Relaxed structures: amorphous Al87Ti13 oxide

A learned potential made each cell by melting and quenching, and DFT then relaxed it at 0 K.

A cell of the glass, with its volume free (Al34O61Ti5), relaxed in r2SCAN+rVV10:
100
Lattice="10.2967 0 0 0 10.2967 0 0 0 10.2967" pbc="T T T"
Ti 10.255 9.055 0.075
Al 0.009 3.57 0.377
O 7.386 6.91 0.362
O 3.633 0.764 0.49
O 6.381 1.683 0.501
Al 5.611 7.678 0.463
Al 2.897 2.316 0.573
Al 6.788 5.307 0.727
O 5.126 5.897 0.807
O 3.902 8.314 0.806
Al 5.245 0.372 0.918
Al 0.807 6.338 0.895
O 8.896 2.371 0.962
O 1.289 2.669 1.216
O 8.737 9.636 1.194
O 9.966 7.595 1.41
O 3.742 3.53 1.509
O 9.927 4.888 1.614
Al 3.808 5.261 1.682
Al 8.169 7.846 1.728
O 2.383 6.299 1.843
Al 8.973 0.913 1.965
Al 2.972 7.967 2.249
O 6.434 8.186 2.185
O 7.106 4.558 2.29
O 5.212 0.193 2.786
O 0.239 0.73 2.753
O 2.306 9.447 2.799
Al 1.062 2.395 2.999
Ti 8.88 4.709 3.107
O 8.466 6.576 3.118
O 7.769 0.936 3.26
Al 3.573 3.347 3.374
O 4.361 5.073 3.377
O 2.748 1.777 3.5
O 4.18 7.728 3.547
Al 5.555 8.854 3.534
O 9.768 2.992 3.618
O 1.911 4.052 3.606
Al 0.689 9.451 3.568
Al 6.124 1.406 3.728
O 5.276 2.897 3.806
Al 6.153 4.473 3.828
O 1.037 7.376 3.909
O 9.302 9.001 4.016
Al 2.983 0.167 4.152
Al 9.61 7.245 4.292
Al 1.51 5.614 4.394
O 7.694 3.922 4.636
O 10.038 5.388 4.728
Al 4.255 6.418 4.72
Al 8.063 10.135 4.733
O 5.983 5.95 4.868
O 6.794 8.776 4.856
O 1.465 10.201 5.01
Al 8.806 2.563 5.073
O 4.247 9.881 5.204
O 6.711 1.151 5.376
O 2.839 5.843 5.495
O 9.225 0.901 5.608
O 8.665 7.018 5.783
Ti 6.833 7.196 6.003
Al 0.368 0.117 6.329
Al 9.012 5.184 6.329
O 9.494 3.449 6.449
O 4.766 7.491 6.414
O 4.201 2.195 6.673
O 10.271 8.861 6.828
Al 5.791 1.496 6.852
Al 4.376 9.275 6.865
O 7.328 5.402 7.046
O 1.097 1.289 7.432
O 1.731 4.053 7.461
Al 9.24 7.721 7.536
O 7.368 8.089 7.528
O 10.004 6.064 7.617
O 5.752 10.162 7.592
Al 0.344 2.885 7.656
Al 3.38 3.331 7.668
Al 4.233 6.405 7.77
O 6.707 2.607 7.854
O 4.649 4.681 7.884
Al 6.43 4.305 8.05
O 3.116 9.505 8.19
Al 1.259 5.574 8.295
O 2.601 6.683 8.262
Al 2.22 0.675 8.778
O 8.099 0.706 8.847
Ti 7.198 9.5 8.808
O 4.858 7.465 9.015
O 2.827 2.387 9.088
O 9.701 3.111 9.085
O 9.046 8.517 9.132
Al 3.098 8.088 9.442
Ti 7.686 2.306 9.748
O 7.055 4.222 9.706
O 0.968 0.154 9.89
O 1.026 5.064 9.961
O 1.452 7.826 10.169
O 6.109 9.409 10.265

A cell of the glass, with its volume free (Al34O61Ti5), relaxed in r2SCAN+rVV10:
100
Lattice="10.326 0 0 0 10.326 0 0 0 10.326" pbc="T T T"
O 4.999 6.571 0.2
O 1.684 8.741 0.204
Ti 3.648 5.158 0.284
O 10.057 6.605 0.41
Al 7.413 10.045 0.539
O 6.183 8.75 0.61
O 0.317 0.681 0.773
Ti 1.711 1.898 0.798
Al 7.046 2.81 0.799
O 3.272 3.173 0.752
O 6.154 1.275 0.945
Al 4.424 1.69 0.988
O 2.206 6.241 0.975
O 2.984 0.572 1.079
O 8.682 2.6 1.267
Al 5.529 7.577 1.809
Al 2.509 9.246 1.808
O 6.276 3.838 2.006
Al 0.162 6.823 2.073
O 3.79 7.948 2.114
O 8.017 0.09 2.202
O 3.973 5.263 2.222
O 0.876 2.687 2.25
Ti 9.419 1.503 2.433
Al 2.725 6.532 2.678
O 6.702 6.535 2.67
O 1.296 8.136 2.729
O 4.384 2.144 2.805
O 1.055 5.622 3.048
O 9.217 7.592 2.959
Al 4.535 3.881 3.18
Al 7.008 4.869 3.187
Al 1.404 3.952 3.295
O 5.789 8.728 3.315
O 0.177 0.138 3.421
O 3.229 9.94 3.404
Al 7.006 9.962 3.581
O 8.815 2.132 4.014
Al 7.796 7.216 3.988
Ti 10.201 8.899 4.03
Al 4.069 0.996 4.076
O 2.962 3.932 4.144
O 8.457 5.384 4.059
Al 4.139 8.554 4.051
O 3.261 6.991 4.339
O 5.721 4.539 4.416
O 5.96 0.826 4.486
O 8.157 8.994 4.56
O 0.492 3.692 4.786
O 2.728 1.584 5.095
Al 9.813 5.219 5.229
Al 9.469 2.525 5.604
O 6.857 6.893 5.638
O 10.288 6.871 5.594
Al 2.202 3.326 5.693
O 4.273 9.17 5.685
O 0.712 9.425 5.724
Al 2.773 6.477 5.914
Al 1.653 0.537 5.993
Al 5.853 5.413 5.969
Al 6.674 1.033 6.061
O 9.021 4.087 6.366
O 1.947 5.013 6.437
O 8.365 1.353 6.536
O 0.651 1.944 6.56
O 4.298 5.88 6.691
Al 0.343 8.043 6.895
Al 7.292 8.107 6.856
O 6.681 9.804 6.95
O 2.255 7.78 6.989
O 3.221 3.085 7.195
O 6.502 4.326 7.167
O 8.927 8.674 7.153
Al 3.51 9.001 7.211
O 5.65 1.75 7.28
O 2.66 0.233 7.452
Al 3.219 4.824 7.788
Al 8.47 10.299 7.78
Ti 8.298 4.216 8.155
Al 3.153 1.718 8.297
Al 0.237 1.915 8.331
Al 5.647 3.267 8.313
Al 5.688 0.31 8.456
O 10.082 0.257 8.52
O 8.801 5.803 8.566
O 7.06 7.572 8.554
O 4.693 9.049 8.556
O 0.293 7.839 8.688
O 9.535 3.132 8.841
O 4.424 4.313 9.029
O 2.451 5.77 9.067
O 7.322 0.325 9.163
O 1.717 2.097 9.224
O 4.519 1.441 9.363
Al 8.94 7.348 9.412
O 6.963 3.371 9.462
Al 5.639 7.846 9.498
Al 1.368 6.977 9.896
Al 0.176 9.574 9.975
O 8.853 8.944 10.313
